Relaxed surfaces of SrLa2Al2O7 (I4/mmm)

Miller indices refer to the conventional cell with roughly a = 3.8 Å, c = 20.1 Å. A slab's termination, or an adsorbate's site, needn't be the most stable one. Unless it was free, the lattice is the bulk crystal's, which may come from another functional.

A (001) slab (4 Al, 4 La, 14 O and 2 Sr atoms), relaxed in r2SCAN:
24
Lattice="3.7509 0 0 0 3.7509 0 0 0 34.1984" pbc="T T F"
O 0 0 7.946
La 1.875 1.875 8.286
O 1.875 0 9.924
O 0 1.875 9.924
Al 0 0 10.08
O 0 0 11.943
Sr 1.875 1.875 11.965
Al 0 0 13.78
O 1.875 0 13.989
O 0 1.875 13.989
La 1.875 1.875 15.662
O 0 0 16.09
O 1.875 1.875 18.108
La 0 0 18.537
O 1.875 0 20.21
O 0 1.875 20.21
Al 1.875 1.875 20.418
Sr 0 0 22.233
O 1.875 1.875 22.256
Al 1.875 1.875 24.118
O 1.875 0 24.274
O 0 1.875 24.274
La 0 0 25.912
O 1.875 1.875 26.252

A (001) slab (6 Al, 6 La, 21 O and 3 Sr atoms), relaxed in r2SCAN with the first 12 atoms held:
36
Lattice="3.7509 0 0 0 3.7509 0 0 0 44.4905" pbc="T T F"
O 1.875 1.875 18.112
La 0 0 18.537
O 1.875 0 20.206
O 0 1.875 20.206
Al 1.875 1.875 20.407
Sr 0 0 22.245
O 1.875 1.875 22.245
Al 1.875 1.875 24.084
O 1.875 0 24.284
O 0 1.875 24.284
La 0 0 25.953
O 1.875 1.875 26.378
O 0 0 7.946
La 1.875 1.875 8.286
O 1.875 0 9.924
O 0 1.875 9.924
Al 0 0 10.08
O 0 0 11.943
Sr 1.875 1.875 11.965
Al 0 0 13.78
O 1.875 0 13.989
O 0 1.875 13.989
La 1.875 1.875 15.662
O 0 0 16.09
O 0 0 28.401
La 1.875 1.875 28.829
O 1.875 0 30.502
O 0 1.875 30.502
Al 0 0 30.71
O 0 0 32.548
Sr 1.875 1.875 32.525
Al 0 0 34.41
O 1.875 0 34.566
O 0 1.875 34.566
La 1.875 1.875 36.204
O 0 0 36.544
